Relaxed structures from a DFT study of gaseous ZnEt2(OMe2); name: (dimethyl ether)diethylzinc

They can include metastable forms and fragments. An ion may have rearranged or come apart. Learned potentials proposed many of the starting structures.

The neutral form of ZnEt2(OMe2) (6 C, 16 H, 1 O and 1 Zn atoms, singlet), relaxed in ωB97X-D3(BJ):
24
pbc="F F F"
Zn -0.978 0.696 0.253
C -1.712 -1.552 2.025
C -1.369 -0.053 2.034
H -1.904 -1.954 3.037
H -2.614 -1.758 1.424
H -0.901 -2.16 1.588
H -2.206 0.511 2.483
H -0.512 0.13 2.71
C 0.27 2.575 -1.655
C -0.994 1.731 -1.424
H 0.247 3.127 -2.613
H 1.185 1.959 -1.663
H 0.408 3.326 -0.859
H -1.148 1.047 -2.281
H -1.88 2.39 -1.429
C 1.336 -0.945 -1.55
O 0.911 -0.643 -0.233
C 1.73 -1.231 0.762
H 0.644 -0.447 -2.242
H 1.314 -2.035 -1.728
H 2.36 -0.571 -1.728
H 1.722 -2.333 0.677
H 1.321 -0.941 1.738
H 2.77 -0.87 0.675

The cation of ZnEt2(OMe2) (6 C, 16 H, 1 O and 1 Zn atoms, charge +1, doublet), relaxed in ωB97X-D3(BJ):
24
pbc="F F F"
Zn 0.133 0.121 -0.13
C 0.21 2.517 -2.033
C -0.765 1.838 -1.127
H 0.555 1.859 -2.845
H 1.08 2.913 -1.49
H -0.292 3.382 -2.511
H -1.05 2.369 -0.205
H -1.587 1.278 -1.599
C 2.66 -1.363 0.094
C 2.036 -0.153 -0.6
H 2.645 -1.27 1.191
H 2.159 -2.306 -0.179
H 3.717 -1.467 -0.203
H 2.537 0.791 -0.332
H 2.053 -0.24 -1.698
C -2.615 -0.319 1.211
O -1.249 -0.741 1.027
C -0.911 -1.928 1.781
H -2.772 0.584 0.609
H -3.294 -1.117 0.873
H -2.79 -0.095 2.274
H 0.142 -2.163 1.576
H -1.552 -2.762 1.457
H -1.05 -1.731 2.854

The anion of ZnEt2(OMe2) (6 C, 16 H, 1 O and 1 Zn atoms, charge -1, doublet), relaxed in ωB97X-D3(BJ):
24
pbc="F F F"
Zn 0.371 1.18 0.892
C -0.733 -0.807 2.958
C -1.115 0.217 1.883
H -1.607 -1.262 3.469
H -0.137 -1.636 2.537
H -0.1 -0.347 3.736
H -1.781 -0.255 1.131
H -1.725 1.022 2.341
C 1.732 2.56 -1.484
C 0.408 2.405 -0.727
H 1.678 3.271 -2.334
H 2.081 1.595 -1.895
H 2.535 2.909 -0.812
H -0.388 2.076 -1.426
H 0.078 3.397 -0.357
C -0.187 -0.979 -1.917
O -0.137 -2.38 -1.731
C -0.101 -2.716 -0.359
H -0.205 -0.786 -3
H 0.697 -0.479 -1.479
H -1.089 -0.539 -1.453
H 0.751 -2.232 0.155
H 0.004 -3.809 -0.287
H -1.028 -2.404 0.159

The neutral form of ZnEt(OMe2) (4 C, 11 H, 1 O and 1 Zn atoms, doublet), relaxed in ωB97X-D3(BJ):
17
pbc="F F F"
Zn 0.537 1.492 1.199
C -1.731 -0.383 1.668
C -0.332 -0.045 2.193
H -2.191 -1.234 2.203
H -1.721 -0.648 0.596
H -2.421 0.471 1.773
H 0.339 -0.922 2.126
H -0.374 0.227 3.261
C 0.686 -0.933 -1.152
O 0.801 0.462 -0.926
C 1.059 1.201 -2.108
H 0.512 -1.41 -0.179
H -0.162 -1.153 -1.825
H 1.614 -1.335 -1.598
H 2.006 0.875 -2.576
H 0.236 1.078 -2.835
H 1.14 2.258 -1.821

The cation of ZnEt(OMe2) (4 C, 11 H, 1 O and 1 Zn atoms, charge +1, singlet), relaxed in ωB97X-D3(BJ):
17
pbc="F F F"
Zn -0.112 -0.013 -0.532
C 2.181 -0.021 -2.342
C 0.648 -0.038 -2.307
H 2.529 -0.038 -3.387
H 2.599 0.883 -1.874
H 2.62 -0.897 -1.839
H 0.219 0.831 -2.83
H 0.239 -0.937 -2.796
C -1.112 1.238 1.977
O -0.872 0.013 1.234
C -1.287 -1.188 1.938
H -2.19 1.335 2.171
H -0.762 2.077 1.361
H -0.547 1.201 2.92
H -1.059 -2.048 1.294
H -2.368 -1.136 2.13
H -0.725 -1.263 2.88

The anion of ZnEt(OMe2) (4 C, 11 H, 1 O and 1 Zn atoms, charge -1, singlet), relaxed in ωB97X-D3(BJ):
17
pbc="F F F"
Zn -1.969 1.767 0.03
C -1.497 -0.76 1.789
C -0.919 0.644 1.575
H -1.029 -1.348 2.609
H -1.413 -1.381 0.876
H -2.58 -0.715 2.019
H 0.169 0.589 1.363
H -1.018 1.24 2.507
C 0.64 -1.059 -1.339
O 1.61 -0.314 -2.05
C 1.693 1.015 -1.572
H 0.582 -2.054 -1.805
H 0.917 -1.171 -0.274
H -0.353 -0.574 -1.38
H 0.718 1.532 -1.64
H 2.018 1.043 -0.514
H 2.432 1.544 -2.194
